Relaxed point defects in AgMg2Li2In3S8 (P-4)

Each is one defect in a periodic cell, named by the atoms that it adds and removes. Nearby atoms may have rearranged, and its site needn't be the most stable one. Unless it was free, the lattice is the bulk crystal's, which may come from another functional.

One S vacancy (Ag4In12Li8Mg8S31, charge +2), loosely relaxed in r2SCAN:
63
Lattice="-11.5004 0 0 0 -11.5004 0 -5.7502 -5.7502 11.249" pbc="T T T"
In -8.591 -2.883 0.001
In -2.921 -2.917 0.002
Ag -5.641 -0.072 0.041
S -1.459 -7.141 1.367
S -4.369 -4.366 1.384
S -7.199 -1.453 1.45
S -4.241 -10.058 1.492
S -9.997 -4.285 1.474
S -1.54 -1.492 1.526
S -7.31 -7.257 1.617
Li -2.917 -5.691 2.787
In -5.744 -2.915 2.837
Li -2.924 -11.531 2.882
In -5.693 -8.664 2.899
Li -8.688 -5.695 2.9
In -11.501 -2.906 2.859
Li -8.448 -11.722 3.023
In -11.963 -8.272 3.219
S -4.337 -12.946 4.246
S -7.214 -10.078 4.239
S -4.271 -7.154 4.236
S -12.935 -4.368 4.245
S -7.187 -4.337 4.247
S -10.085 -12.926 4.254
S -13.034 -10.093 4.336
S -10.095 -7.195 4.269
Mg -8.592 -14.367 5.616
Mg -5.791 -11.535 5.614
Mg -5.735 -5.742 5.617
Mg -2.873 -2.881 5.597
Mg -11.484 -11.506 5.66
Mg -8.621 -8.653 5.669
Mg -2.968 -8.59 5.728
Mg -11.486 -5.707 5.689
S -12.948 -12.928 6.993
S -7.176 -12.947 7.031
S -10.086 -10.066 7.017
S -4.445 -10.029 6.993
S -12.917 -7.185 7.007
S -7.151 -7.191 6.981
S -10.012 -4.308 6.984
S -4.316 -4.295 6.997
Li -11.403 -14.374 8.283
In -14.417 -11.408 8.291
Li -5.712 -14.376 8.38
In -8.627 -11.497 8.411
Li -11.489 -8.625 8.4
Li -5.77 -8.584 8.441
In -14.355 -5.7 8.373
In -8.58 -5.748 8.391
S -12.76 -15.828 9.733
S -10.019 -7.235 9.749
S -7.156 -15.75 9.797
S -10.077 -12.992 9.784
S -15.736 -12.947 9.761
S -12.953 -10.042 9.756
S -7.201 -10.024 9.794
S -15.73 -7.195 9.788
In -13.762 -13.912 10.764
Ag -6.084 -6.138 10.962
In -8.654 -14.403 11.23
Ag -11.679 -11.655 11.223
Ag -17.157 -11.42 11.18

One S vacancy (Ag4In12Li8Mg8S31, charge -2), loosely relaxed in r2SCAN:
63
Lattice="-11.5004 0 0 0 -11.5004 0 -5.7502 -5.7502 11.249" pbc="T T T"
In -8.766 -9.124 0.007
In -2.832 -8.581 0.046
Ag -0.026 -5.912 0.027
Ag -5.828 -5.795 0.033
In -2.811 -2.823 0.017
Ag -10.964 -10.79 0.467
S -4.283 -10.057 1.447
S -7.32 -7.308 1.373
S -10.039 -4.291 1.449
S -4.266 -4.267 1.441
S -1.349 -1.34 1.372
S -7.262 -1.413 1.466
S -1.483 -7.257 1.58
In -11.444 -9.158 2.694
Li -8.757 -11.394 2.751
In -5.802 -8.598 2.765
Li -8.68 -5.891 2.816
In -5.777 -2.872 2.819
In -11.501 -2.833 2.817
Li -2.872 -11.519 2.856
Li -2.861 -5.757 2.86
S -7.227 -10.074 4.205
S -10.139 -7.298 4.182
S -4.375 -7.167 4.225
S -7.218 -4.344 4.196
S -10.072 -12.881 4.25
S -4.346 -12.943 4.251
S -12.914 -4.284 4.257
S -13.156 -10.174 4.414
Mg -14.374 -14.364 5.646
Mg -11.565 -11.472 5.639
Mg -5.769 -11.463 5.606
Mg -8.662 -8.594 5.582
Mg -2.971 -8.625 5.639
Mg -11.465 -5.821 5.553
Mg -5.779 -5.742 5.606
Mg -8.609 -2.858 5.577
S -12.949 -7.211 6.944
S -9.999 -4.351 6.933
S -12.941 -12.925 7.022
S -7.175 -12.93 6.981
S -10.061 -10.066 7
S -7.178 -7.184 7.001
S -4.336 -4.328 6.974
S -4.417 -10.027 7.058
Li -11.385 -14.336 8.28
Li -5.722 -14.349 8.43
In -14.429 -11.501 8.433
In -8.596 -11.473 8.415
Li -11.495 -8.599 8.371
In -14.322 -5.743 8.387
In -8.562 -5.704 8.447
Li -5.741 -8.541 8.481
S -12.754 -15.78 9.524
S -15.753 -13.008 9.788
S -10.018 -12.959 9.783
S -12.966 -9.975 9.775
S -7.157 -10.028 9.821
S -10.012 -7.214 9.783
S -7.118 -15.79 9.888
S -15.833 -7.044 9.9
Ag -11.571 -17.211 11.195
In -14.421 -8.59 11.225

One S vacancy (Ag4In12Li8Mg8S31, charge +1, atomic moments summing to 0.6 μB), loosely relaxed in r2SCAN:
63
Lattice="-11.5004 0 0 0 -11.5004 0 -5.7502 -5.7502 11.249" pbc="T T T"
In -2.911 -2.901 0
Ag -5.663 -0.034 0.033
Ag -5.915 -5.829 0.068
S -1.47 -7.125 1.382
S -4.333 -4.331 1.426
S -7.207 -1.452 1.448
S -4.251 -10.043 1.503
S -10.003 -4.284 1.479
S -1.53 -1.47 1.524
S -7.361 -7.264 1.718
Li -2.918 -5.705 2.813
In -5.756 -2.894 2.843
Li -2.931 -11.524 2.872
In -5.731 -8.63 2.896
Li -8.679 -5.685 2.921
In -11.502 -2.898 2.854
Li -8.452 -11.691 3.005
In -11.968 -8.259 3.228
S -10.082 -12.911 4.239
S -4.326 -12.949 4.25
S -12.928 -4.361 4.246
S -13.018 -10.118 4.309
S -7.197 -10.107 4.263
S -10.098 -7.181 4.286
S -4.258 -7.182 4.257
S -7.186 -4.318 4.263
Mg -8.603 -14.355 5.613
Mg -5.772 -11.545 5.629
Mg -5.733 -5.757 5.602
Mg -2.874 -2.892 5.613
Mg -11.481 -11.511 5.666
Mg -8.617 -8.666 5.65
Mg -2.968 -8.653 5.714
Mg -11.488 -5.699 5.703
S -12.915 -7.234 6.941
S -7.177 -12.958 7.014
S -12.953 -12.926 6.971
S -10.068 -10.075 7.015
S -4.423 -10.06 7.013
S -7.17 -7.185 6.97
S -10.016 -4.292 6.99
S -4.316 -4.333 6.979
Li -11.445 -14.395 8.329
Li -5.716 -14.4 8.367
In -14.443 -11.481 8.366
In -8.601 -11.506 8.42
Li -11.487 -8.621 8.382
Li -5.783 -8.602 8.41
In -14.349 -5.761 8.354
In -8.595 -5.748 8.396
S -12.806 -15.929 9.685
S -12.959 -10.012 9.746
S -7.176 -15.748 9.798
S -15.818 -13 9.754
S -10.061 -12.953 9.802
S -7.195 -10.007 9.8
S -15.769 -7.235 9.771
S -10.023 -7.235 9.758
In -13.524 -13.706 10.578
Ag -6.067 -6.112 10.955
In -8.67 -14.389 11.234
Ag -17.144 -11.437 11.165
In -14.348 -8.637 11.237

One S vacancy (Ag4In12Li8Mg8S31, charge -1, atomic moments summing to 0.7 μB), relaxed in r2SCAN:
63
Lattice="-11.5004 0 0 0 -11.5004 0 -5.7502 -5.7502 11.249" pbc="T T T"
In -8.848 -8.966 0.027
In -2.858 -8.602 0.009
Ag -0.024 -5.859 0.027
Ag -5.825 -5.786 0.042
In -2.807 -2.803 0.02
Ag -10.951 -10.822 0.473
S -4.274 -10.066 1.447
S -7.336 -7.325 1.373
S -4.258 -4.263 1.435
S -1.331 -1.319 1.381
S -1.484 -7.258 1.53
S -10.04 -4.293 1.459
S -7.236 -1.424 1.457
In -11.439 -9.025 2.614
Li -8.658 -11.508 2.837
In -5.794 -8.623 2.769
Li -8.671 -5.865 2.813
Li -2.866 -5.759 2.848
In -5.762 -2.874 2.829
In -11.509 -2.84 2.824
Li -2.86 -11.525 2.851
S -10.134 -7.333 4.136
S -7.213 -10.081 4.218
S -4.363 -7.183 4.208
S -12.92 -4.302 4.244
S -7.21 -4.344 4.202
S -10.073 -12.903 4.26
S -4.332 -12.933 4.252
S -13.027 -10.138 4.309
Mg -11.478 -5.842 5.534
Mg -14.373 -14.372 5.634
Mg -11.536 -11.481 5.643
Mg -5.758 -11.474 5.626
Mg -8.659 -8.617 5.589
Mg -2.916 -8.635 5.59
Mg -5.769 -5.756 5.595
Mg -8.619 -2.88 5.601
S -10.041 -4.377 6.943
S -12.937 -12.929 7.015
S -7.188 -12.928 6.989
S -10.072 -10.06 7.012
S -4.359 -10.026 7.033
S -12.953 -7.206 6.964
S -7.179 -7.193 6.986
S -4.339 -4.328 6.969
Li -11.441 -14.368 8.331
Li -5.755 -14.371 8.403
In -14.409 -11.507 8.43
In -8.605 -11.47 8.425
Li -11.502 -8.606 8.394
In -14.349 -5.74 8.387
In -8.566 -5.722 8.431
Li -5.728 -8.533 8.475
S -12.887 -15.75 9.658
S -15.804 -13 9.769
S -10.043 -12.958 9.784
S -12.985 -9.983 9.794
S -7.163 -10.01 9.817
S -10.018 -7.21 9.784
S -7.126 -15.804 9.878
S -15.845 -6.994 9.961
Ag -11.544 -17.213 11.186
In -14.425 -8.587 11.245

One Mg vacancy (Ag4In12Li8Mg7S32, charge -2), relaxed in r2SCAN:
63
Lattice="-11.5004 0 0 0 -11.5004 0 -5.7502 -5.7502 11.249" pbc="T T T"
Ag -5.739 -11.481 0.005
In -8.628 -8.621 0.044
In -2.877 -8.622 0.003
Ag -0.018 -5.757 0.005
In -8.629 -2.873 0.002
S -10.047 -10.042 1.477
S -4.257 -10.046 1.479
S -7.2 -7.206 1.473
S -1.489 -7.205 1.476
S -10.004 -4.312 1.474
S -4.271 -4.282 1.464
S -1.473 -1.466 1.461
S -7.242 -1.439 1.468
Li -8.605 -11.454 2.905
Li -2.862 -11.496 2.856
In -5.802 -8.699 2.927
In -11.447 -8.551 2.927
Li -8.632 -5.81 2.908
Li -2.881 -5.76 2.856
In -11.498 -2.895 2.853
In -5.751 -2.857 2.851
S -12.938 -10.076 4.242
S -4.312 -7.174 4.242
S -10.078 -12.942 4.255
S -4.3 -12.925 4.257
S -7.191 -10.115 4.26
S -10.062 -7.135 4.261
S -12.95 -4.325 4.258
S -7.172 -4.307 4.254
Mg -8.624 -14.375 5.642
Mg -5.786 -11.478 5.596
Mg -2.874 -8.625 5.611
Mg -11.465 -5.774 5.598
Mg -14.374 -2.875 5.625
Mg -11.477 -11.465 5.655
Mg -5.772 -5.784 5.654
S -12.924 -12.953 6.995
S -7.174 -12.936 7.011
S -10.123 -10.054 6.993
S -4.311 -10.076 6.996
S -12.942 -7.172 7
S -7.13 -7.188 6.995
S -10.078 -4.311 7.009
S -4.327 -4.296 6.994
In -8.704 -11.444 8.319
In -8.551 -5.801 8.321
Li -11.491 -14.386 8.403
Li -5.758 -14.366 8.403
In -14.358 -11.498 8.394
Li -11.452 -8.636 8.356
Li -5.81 -8.622 8.352
In -14.397 -5.75 8.398
S -12.973 -15.771 9.791
S -7.21 -15.756 9.776
S -15.783 -12.972 9.792
S -10.044 -12.989 9.775
S -12.946 -10.007 9.785
S -7.214 -10.045 9.777
S -15.814 -7.24 9.784
S -10.043 -7.198 9.779
Ag -5.763 -17.229 11.231
Ag -11.489 -11.511 11.23
In -8.627 -8.62 11.213

One In vacancy (Ag4In11Li8Mg8S32, charge -3), loosely relaxed in r2SCAN:
63
Lattice="-11.5004 0 0 0 -11.5004 0 -5.7502 -5.7502 11.249" pbc="T T T"
In -2.878 -8.623 0.029
In -2.876 -2.87 -0.001
Ag -11.363 -11.402 0.087
Ag -5.884 -5.83 0.095
S -7.326 -7.261 1.449
S -10.039 -4.299 1.443
S -7.209 -1.446 1.443
S -4.272 -10.055 1.488
S -9.917 -9.988 1.459
S -1.476 -7.196 1.485
S -4.266 -4.309 1.457
S -1.474 -1.434 1.45
Li -8.666 -11.432 2.816
In -11.414 -8.719 2.752
In -5.838 -8.532 2.752
Li -8.583 -5.83 2.81
In -11.488 -2.865 2.822
In -5.76 -2.882 2.825
Li -2.867 -11.485 2.875
Li -2.877 -5.774 2.878
S -10.061 -12.931 4.261
S -4.317 -12.944 4.254
S -12.94 -10.06 4.257
S -7.15 -10.078 4.27
S -10.096 -7.174 4.267
S -4.31 -7.195 4.261
S -12.932 -4.304 4.253
S -7.189 -4.319 4.257
Mg -8.621 -14.375 5.627
Mg -11.512 -11.482 5.614
Mg -5.73 -11.486 5.635
Mg -14.374 -8.629 5.629
Mg -8.624 -8.626 5.573
Mg -11.514 -5.765 5.628
Mg -5.737 -5.769 5.611
Mg -14.373 -14.375 5.669
S -12.919 -12.904 6.974
S -7.169 -12.943 6.995
S -10.051 -10.065 6.994
S -4.305 -10.068 6.999
S -12.937 -7.187 6.991
S -7.195 -7.186 6.994
S -10.074 -4.311 6.989
S -4.33 -4.346 6.971
Li -11.573 -14.422 8.443
In -8.611 -11.512 8.418
Li -11.513 -8.616 8.378
Li -5.729 -8.636 8.38
In -8.636 -5.74 8.418
Li -5.654 -14.341 8.453
In -14.458 -11.595 8.499
In -14.284 -5.66 8.487
S -7.205 -15.788 9.799
S -13.052 -15.641 9.796
S -15.692 -13.105 9.817
S -10.048 -12.958 9.799
S -12.944 -10.015 9.759
S -7.188 -10.026 9.801
S -15.803 -7.227 9.756
S -10.067 -7.216 9.802
Ag -11.606 -17.088 11.125
Ag -17.16 -11.65 11.114
In -14.376 -8.623 11.219

One In vacancy (Ag4In11Li8Mg8S32, charge -2, atomic moments summing to 0.7 μB), relaxed in r2SCAN:
63
Lattice="-11.5004 0 0 0 -11.5004 0 -5.7502 -5.7502 11.249" pbc="T T T"
In -2.876 -8.625 0.021
Ag -11.368 -11.393 0.097
Ag -5.879 -5.841 0.099
S -10.039 -4.301 1.437
S -7.207 -1.444 1.434
S -1.46 -1.421 1.441
S -4.284 -10.054 1.472
S -9.902 -9.975 1.468
S -7.34 -7.277 1.459
S -1.465 -7.198 1.472
S -4.285 -4.324 1.45
Li -8.631 -11.446 2.829
In -11.425 -8.681 2.783
In -5.824 -8.57 2.783
Li -8.613 -5.813 2.821
In -11.482 -2.869 2.828
In -5.767 -2.877 2.831
Li -2.873 -11.48 2.866
Li -2.869 -5.775 2.869
S -4.316 -12.941 4.245
S -12.932 -10.059 4.245
S -4.315 -7.193 4.246
S -12.93 -4.307 4.244
S -7.195 -4.327 4.247
S -10.054 -12.924 4.251
S -7.161 -10.079 4.276
S -10.086 -7.171 4.273
Mg -8.62 -14.375 5.628
Mg -11.508 -11.485 5.614
Mg -5.73 -11.493 5.637
Mg -8.623 -8.625 5.598
Mg -2.875 -8.629 5.626
Mg -11.516 -5.759 5.636
Mg -5.742 -5.766 5.611
Mg -14.373 -14.375 5.654
S -12.921 -12.909 6.969
S -7.167 -12.944 7.001
S -10.058 -10.065 7
S -4.305 -10.071 7.002
S -12.943 -7.185 6.997
S -7.188 -7.185 7.003
S -10.077 -4.306 6.996
S -4.33 -4.34 6.965
Li -11.58 -14.41 8.435
Li -5.651 -14.344 8.446
In -8.615 -11.512 8.414
Li -11.519 -8.622 8.385
Li -5.724 -8.632 8.387
In -8.633 -5.738 8.414
In -14.45 -11.595 8.48
In -14.3 -5.658 8.468
S -7.197 -15.784 9.801
S -13.067 -15.636 9.797
S -15.675 -13.116 9.821
S -10.054 -12.963 9.801
S -12.949 -10.033 9.772
S -7.182 -10.034 9.802
S -15.801 -7.209 9.77
S -10.069 -7.212 9.802
Ag -11.61 -17.094 11.114
Ag -17.152 -11.65 11.114
In -14.376 -8.622 11.219
In -8.626 -8.623 11.24

One interstitial S atom (Ag4In12Li8Mg8S33, charge -2), loosely relaxed in r2SCAN:
65
Lattice="-11.5004 0 0 0 -11.5004 0 -5.7502 -5.7502 11.249" pbc="T T T"
In -2.832 -2.881 0
S -5.543 -9.33 0.224
In -3.113 -8.754 0.397
S -9.891 -10.011 1.359
S -10.108 -4.279 1.438
S -4.27 -4.308 1.414
S -7.276 -1.493 1.441
S -1.426 -7.216 1.537
S -7.469 -6.953 1.487
S -1.44 -1.432 1.462
In -5.84 -8.562 2.667
Li -8.63 -11.479 2.837
S -3.653 -9.789 2.757
In -11.354 -8.648 2.826
In -5.762 -2.92 2.81
Li -2.89 -5.731 2.888
Li -8.792 -5.636 2.894
In -11.505 -2.861 2.884
Li -2.579 -11.754 3.193
S -7.256 -10.01 4.197
S -4.534 -6.938 4.179
S -7.327 -4.244 4.201
S -4.332 -13.051 4.292
S -9.997 -12.968 4.268
S -10.064 -7.106 4.301
S -12.955 -4.288 4.3
S -12.492 -10.18 4.368
Mg -2.989 -8.763 4.991
Mg -5.764 -11.463 5.481
Mg -8.629 -8.586 5.623
Mg -5.943 -5.663 5.57
Mg -8.627 -14.362 5.72
Mg -11.566 -5.76 5.681
Mg -14.414 -14.426 5.751
Mg -11.284 -11.602 5.808
S -13.132 -7.324 6.711
S -4.295 -10.033 6.792
S -7.124 -12.883 6.977
S -7.228 -7.127 7.032
S -4.56 -4.278 6.973
S -12.88 -12.979 7.061
S -9.972 -10.022 7.075
S -10.119 -4.303 7.069
In -14.656 -5.969 8.109
Li -5.748 -8.67 8.233
Li -11.617 -8.602 8.236
In -14.405 -11.444 8.28
Li -5.852 -14.357 8.517
In -8.483 -11.42 8.464
In -8.662 -5.715 8.496
Li -11.444 -14.419 8.729
S -13.251 -16 9.401
S -15.735 -12.966 9.709
S -12.995 -9.976 9.71
S -15.949 -7.325 9.73
S -10.061 -7.338 9.729
S -9.86 -12.824 9.831
S -7.044 -9.941 9.814
S -7.367 -15.73 9.973
Ag -11.694 -5.97 10.998
In -14.146 -14.373 11.114
Ag -17.197 -17.178 11.207
Ag -5.744 -11.636 11.226
Ag -11.58 -11.543 11.166
In -14.445 -8.639 11.202

One interstitial S atom (Ag4In12Li8Mg8S33, charge -1, atomic moments summing to 0.7 μB), loosely relaxed in r2SCAN:
65
Lattice="-11.5004 0 0 0 -11.5004 0 -5.7502 -5.7502 11.249" pbc="T T T"
In -3.005 -8.688 0.248
S -5.307 -9.639 0.491
S -9.977 -10.014 1.412
S -10.076 -4.313 1.44
S -4.299 -4.318 1.409
S -1.457 -1.466 1.44
S -1.428 -7.143 1.479
S -7.397 -7.035 1.467
S -7.319 -1.509 1.472
S -3.503 -9.731 2.667
Li -8.638 -11.459 2.848
In -11.436 -8.596 2.827
In -5.801 -8.547 2.758
In -11.502 -2.888 2.848
In -5.783 -2.929 2.813
Li -8.735 -5.684 2.881
Li -2.895 -5.725 2.862
Li -2.63 -11.796 3.147
S -10.034 -12.95 4.233
S -7.219 -10.017 4.211
S -4.493 -6.945 4.226
S -7.305 -4.276 4.225
S -4.358 -13.035 4.276
S -10.068 -7.121 4.284
S -12.956 -4.304 4.267
S -12.628 -10.111 4.374
Mg -2.989 -8.666 5.201
Mg -5.773 -11.482 5.528
Mg -8.626 -8.59 5.62
Mg -5.899 -5.649 5.633
Mg -8.651 -14.356 5.674
Mg -11.35 -11.589 5.743
Mg -11.552 -5.751 5.653
Mg -2.912 -2.92 5.688
S -4.316 -10.034 6.838
S -13.087 -7.248 6.821
S -12.914 -12.967 7.011
S -7.162 -12.901 6.976
S -10.011 -10.045 7.023
S -7.223 -7.133 7.026
S -10.121 -4.3 7.037
S -4.475 -4.263 7.011
Li -11.598 -8.628 8.244
In -14.549 -5.853 8.243
In -14.402 -11.454 8.296
Li -5.745 -8.635 8.271
In -8.551 -11.449 8.434
Li -11.466 -14.365 8.544
Li -5.844 -14.349 8.47
In -8.663 -5.71 8.462
S -13.138 -15.857 9.578
S -15.781 -12.954 9.704
S -12.986 -9.991 9.713
S -10.054 -7.353 9.677
S -15.9 -7.28 9.746
S -9.942 -12.891 9.8
S -7.113 -9.957 9.77
S -7.305 -15.738 9.9
Ag -11.772 -6.133 10.937
Ag -17.229 -17.206 11.224
In -14.311 -14.34 11.179
Ag -11.579 -11.547 11.16
Ag -5.744 -11.55 11.181
In -14.444 -8.657 11.202
In -8.616 -8.646 11.234

One interstitial Ag atom (Ag5In12Li8Mg8S32, charge +1), relaxed in r2SCAN:
65
Lattice="-11.5004 0 0 0 -11.5004 0 -5.7502 -5.7502 11.249" pbc="T T T"
Ag -0.014 -5.741 0.009
In -8.64 -2.895 0.024
In -2.888 -2.889 0.018
Ag -5.759 -0.038 0.002
S -10.145 -10.076 1.356
S -7.143 -7.203 1.366
S -4.236 -10.109 1.456
S -1.538 -7.171 1.453
S -10.029 -4.326 1.492
S -4.266 -4.303 1.513
S -7.244 -1.459 1.48
S -1.507 -1.474 1.511
Li -8.672 -11.568 2.835
In -11.676 -8.657 2.836
In -5.605 -8.624 2.834
Li -2.897 -11.552 2.896
Ag -8.656 -8.638 2.852
Li -8.618 -5.724 2.868
Li -2.875 -5.734 2.894
In -11.506 -2.896 2.867
In -5.773 -2.887 2.866
S -10.073 -12.934 4.261
S -4.334 -12.95 4.273
S -12.985 -10.126 4.287
S -7.126 -10.062 4.308
S -10.157 -7.214 4.32
S -4.286 -7.157 4.282
S -12.947 -4.331 4.273
S -7.202 -4.347 4.266
Mg -11.511 -11.536 5.647
Mg -5.761 -5.754 5.643
Mg -8.636 -2.889 5.631
Mg -2.89 -2.891 5.642
Mg -5.731 -11.562 5.684
Mg -14.386 -8.64 5.661
Mg -11.554 -5.714 5.693
Mg -8.637 -8.642 5.786
S -12.946 -12.955 7.014
S -7.2 -12.957 7.016
S -10.109 -10.104 7.041
S -4.353 -10.063 7.01
S -12.925 -7.217 7.019
S -7.167 -7.18 7.041
S -10.076 -4.319 7.014
S -4.332 -4.332 7.013
Li -11.515 -14.395 8.38
Li -5.756 -14.389 8.372
In -14.387 -11.493 8.389
In -8.638 -11.531 8.434
Li -5.767 -8.651 8.416
Li -11.506 -8.641 8.42
In -14.395 -5.788 8.397
In -8.638 -5.75 8.428
S -12.933 -15.823 9.762
S -7.196 -15.759 9.773
S -15.849 -12.955 9.755
S -10.084 -13.015 9.782
S -12.979 -10.019 9.782
S -7.22 -10.035 9.797
S -15.804 -7.269 9.783
S -10.055 -7.246 9.792
In -14.391 -14.387 11.095
Ag -11.391 -11.368 11.145
Ag -5.899 -5.914 11.128
In -8.638 -14.391 11.23

One interstitial Mg atom (Ag4In12Li8Mg9S32, charge +2), relaxed in r2SCAN:
65
Lattice="-11.5004 0 0 0 -11.5004 0 -5.7502 -5.7502 11.249" pbc="T T T"
Ag -0.083 -11.425 0.037
In -8.635 -8.306 0.008
In -8.591 -3.17 0.004
Ag -5.639 -0.043 0.038
Mg -8.617 -11.488 0.118
S -9.918 -9.962 1.462
S -4.268 -10.041 1.481
S -1.463 -7.221 1.466
S -7.17 -7.085 1.503
S -10.053 -4.394 1.499
S -4.261 -4.259 1.47
S -7.305 -1.516 1.457
S -1.455 -1.441 1.468
Li -2.862 -11.498 2.836
Li -2.861 -5.745 2.837
In -11.556 -8.596 2.929
In -5.731 -8.6 2.86
Li -8.613 -5.745 2.916
In -11.499 -2.884 2.852
In -5.674 -2.888 2.928
Li -8.606 -11.51 3.111
S -4.294 -7.144 4.237
S -12.936 -4.338 4.232
S -10.077 -12.951 4.274
S -4.299 -12.866 4.257
S -12.932 -10.12 4.256
S -7.151 -10.035 4.278
S -10.035 -7.198 4.252
S -7.193 -4.287 4.251
Mg -2.875 -8.628 5.577
Mg -5.77 -5.752 5.593
Mg -11.458 -5.729 5.586
Mg -2.85 -2.856 5.578
Mg -8.622 -14.362 5.666
Mg -11.49 -11.526 5.656
Mg -5.739 -11.463 5.66
Mg -8.607 -8.626 5.669
S -12.879 -7.205 6.941
S -4.346 -4.275 6.943
S -12.909 -12.989 7.011
S -7.16 -12.917 7.002
S -10.073 -10.072 6.999
S -4.318 -9.996 7.009
S -7.148 -7.171 7.013
S -10.085 -4.309 7.011
In -14.365 -5.742 8.176
In -14.364 -11.491 8.308
Li -11.475 -14.398 8.421
Li -5.759 -14.363 8.373
In -8.618 -11.495 8.405
Li -11.465 -8.622 8.366
Li -5.758 -8.595 8.417
In -8.616 -5.738 8.389
S -15.843 -12.897 9.721
S -12.884 -10.079 9.715
S -7.185 -15.75 9.759
S -10.036 -12.996 9.777
S -7.203 -9.986 9.773
S -10.051 -7.226 9.756
S -13.076 -15.808 9.88
S -15.655 -7.172 9.881
In -8.618 -14.382 11.245
Ag -11.409 -11.482 11.223
Ag -5.824 -11.49 11.22
In -8.616 -8.597 11.238

One interstitial Mg atom (Ag4In12Li8Mg9S32, charge +1, atomic moments summing to 0.6 μB), relaxed in r2SCAN:
65
Lattice="-11.5004 0 0 0 -11.5004 0 -5.7502 -5.7502 11.249" pbc="T T T"
Ag -0.065 -11.438 0.026
In -2.865 -8.628 0.002
In -8.595 -8.298 0.022
In -8.619 -3.181 0.013
Ag -5.654 -0.032 0.028
Mg -8.613 -11.484 0.085
S -9.92 -9.972 1.465
S -4.272 -10.036 1.482
S -1.471 -7.215 1.481
S -7.148 -7.035 1.548
S -10.078 -4.425 1.535
S -4.258 -4.26 1.48
S -7.309 -1.505 1.461
S -1.456 -1.432 1.475
Li -2.869 -11.495 2.83
Li -2.865 -5.74 2.846
In -11.552 -8.617 2.928
In -5.732 -8.588 2.862
Li -8.621 -5.736 2.941
In -11.501 -2.882 2.858
In -5.685 -2.872 2.928
Li -8.61 -11.498 3.094
S -12.94 -4.336 4.245
S -10.074 -12.945 4.281
S -4.288 -12.852 4.261
S -12.946 -10.143 4.259
S -7.154 -10.037 4.281
S -10.028 -7.203 4.257
S -4.286 -7.145 4.252
S -7.205 -4.282 4.261
Mg -2.857 -14.35 5.578
Mg -2.875 -8.648 5.574
Mg -5.777 -5.75 5.587
Mg -11.456 -5.738 5.581
Mg -8.627 -14.361 5.67
Mg -11.497 -11.528 5.659
Mg -5.738 -11.462 5.659
Mg -8.605 -8.625 5.667
S -12.855 -7.248 6.895
S -4.372 -4.255 6.907
S -12.907 -12.995 7.012
S -7.16 -12.918 6.998
S -10.067 -10.076 6.994
S -4.326 -9.998 7.012
S -7.147 -7.176 7.015
S -10.089 -4.311 7.011
In -14.351 -5.744 8.13
In -14.363 -11.493 8.318
Li -11.48 -14.402 8.424
Li -5.758 -14.362 8.369
In -8.613 -11.495 8.408
Li -11.461 -8.623 8.36
Li -5.75 -8.586 8.423
In -8.616 -5.739 8.392
S -15.845 -12.899 9.717
S -12.876 -10.078 9.707
S -7.184 -15.75 9.761
S -10.037 -13 9.772
S -7.195 -9.983 9.769
S -10.048 -7.229 9.76
S -13.066 -15.806 9.859
S -15.656 -7.176 9.861
Ag -11.407 -11.477 11.222
Ag -5.824 -11.499 11.221
In -8.611 -8.6 11.248

One interstitial In atom (Ag4In13Li8Mg8S32, charge +3), relaxed in r2SCAN:
65
Lattice="-11.5004 0 0 0 -11.5004 0 -5.7502 -5.7502 11.249" pbc="T T T"
Ag -5.761 -5.61 0.026
In -8.67 -2.861 0.023
In -2.832 -2.884 0.023
Ag -5.74 -0.124 0.026
S -10.031 -9.881 1.41
S -1.461 -7.372 1.407
S -7.127 -7.124 1.55
S -10.013 -4.319 1.502
S -4.237 -4.28 1.483
S -7.253 -1.472 1.478
S -1.482 -1.43 1.499
S -4.363 -10.125 1.556
Li -8.6 -11.609 2.893
Li -2.879 -11.535 2.894
Li -8.613 -5.725 2.891
Li -2.889 -5.656 2.891
In -11.499 -2.876 2.861
In -5.749 -2.877 2.853
In -5.748 -8.625 2.968
In -11.498 -8.626 3.175
S -7.261 -10.081 4.232
S -4.237 -7.167 4.234
S -10.073 -12.926 4.252
S -4.335 -12.914 4.253
S -12.975 -10.129 4.336
S -10.023 -7.122 4.336
S -12.928 -4.328 4.251
S -7.165 -4.34 4.251
Mg -5.796 -11.501 5.582
Mg -5.705 -5.751 5.583
Mg -8.603 -2.878 5.58
Mg -2.893 -2.875 5.581
Mg -11.477 -11.547 5.674
Mg -8.612 -8.656 5.677
Mg -14.387 -8.597 5.677
Mg -11.522 -5.705 5.674
S -12.963 -12.959 7.007
S -7.218 -12.903 6.974
S -10.112 -10.045 7.023
S -4.41 -10.03 6.976
S -12.891 -7.203 7.024
S -7.09 -7.225 6.977
S -10.034 -4.291 7.005
S -4.287 -4.343 6.974
Li -5.737 -14.357 8.066
In -14.306 -11.338 8.235
In -8.691 -5.912 8.233
Li -11.497 -14.379 8.334
In -8.652 -11.483 8.383
Li -11.497 -8.624 8.445
Li -5.748 -8.631 8.448
In -14.354 -5.765 8.381
S -12.808 -15.852 9.741
S -10.2 -12.895 9.742
S -7.374 -15.647 9.758
S -15.633 -13.089 9.77
S -7.201 -10.053 9.781
S -13 -10.003 9.797
S -15.804 -7.196 9.779
S -10 -7.238 9.799
In -5.748 -14.383 11.099
In -13.946 -14.357 11.246
In -9.055 -14.388 11.247
Ag -17.166 -11.38 11.186
Ag -5.857 -5.868 11.162
